Relaxed crystal structures

CuIn3P2Se2 (P-4m2), relaxed in r2SCAN+rVV10:
{"group": "P-4m2", "cell": {"a": 4.14, "c": 11.602}, "sites": [["Cu", "1a", 0, 0, 0], ["In", "1d", 0, 0, 0.5], ["In", "2f", 0.5, 0.5, 0.2454], ["P", "2g", 0, 0.5, 0.3723], ["Se", "2g", 0, 0.5, 0.8925]]}
